In10PN (P2/m)

In10PN was derived from Y5N (R-3m; itself a constructed crystal) by replacing 50% of the N by P in an ordered pattern, then replacing Y by In.

How was it computed?
PBEsol: plane-wave DFT, gave the structure
HSE06: hybrid DFT, relaxed for itself

Computing times, on virtual CPUs of a shared AMD EPYC server
Method | k-points | One run
PBEsol | 10×6×2 | 85 s on 1 CPU
r2SCAN | 10×6×2 | 69 s on 1 CPU
HSE06 | 10×6×2 | 52 s on 8 CPUs
One run is the wall time to compute the 12-atom cell from scratch, at fixed geometry with those k-points, plus any analysis of its bands, orbitals and charges, which differs between methods.

The cell's proportions changed by 42% as it relaxed. PBEsol: This metal's shear constants change too much with the k-mesh or smearing to give. The formation energy's elemental references include orthorhombic P. HSE06 tends to make a metal's bands too wide and its moments too large, so a GGA is often nearer to measurement. The density of states is a broadened average over interpolated bands, and can be 20% or more from the value at the Fermi level itself.

What does the calculation predict?
Property | Method and value
Formation energy (eV/atom) | PBEsol gives 0.091, HSE06 gives 0.121
Volume per atom (Å³) | PBEsol gives 23.31, HSE06 gives 24.10
Bulk modulus (GPa) | PBEsol gives 47
Density of states within 0.4 eV of E_F (states/eV per atom) | PBEsol gives 0.36, HSE06 gives 0.31

It has no band gap in PBEsol, and the states at the Fermi level are mainly In p and In s. It has none in HSE06 either.

What is known of its stability?
At 0 K, PBEsol finds no imaginary vibration at the zone centre, though r2SCAN in a DFT program finds a vibration that is very soft or unstable. In PBEsol it is unstable against its elements.

Where are the atoms?
The crystal is monoclinic (P2/m). Its primitive cell in extended XYZ format, in Å:
12
Lattice="0 -3.6385 0 -6.189 0 -1.0179 0.1186 0 -12.4001" pbc="T T T"
P 0.059 -1.819 -6.2
N -3.035 0 -6.709
In 0 0 0
In -3.094 -1.819 -0.509
In -5.112 0 -5.582
In -2.385 -1.819 -5.202
In -0.958 0 -7.836
In -3.685 -1.819 -8.216
In -1.289 -1.819 -10.303
In -4.404 0 -10.748
In -4.781 -1.819 -3.115
In -1.667 0 -2.67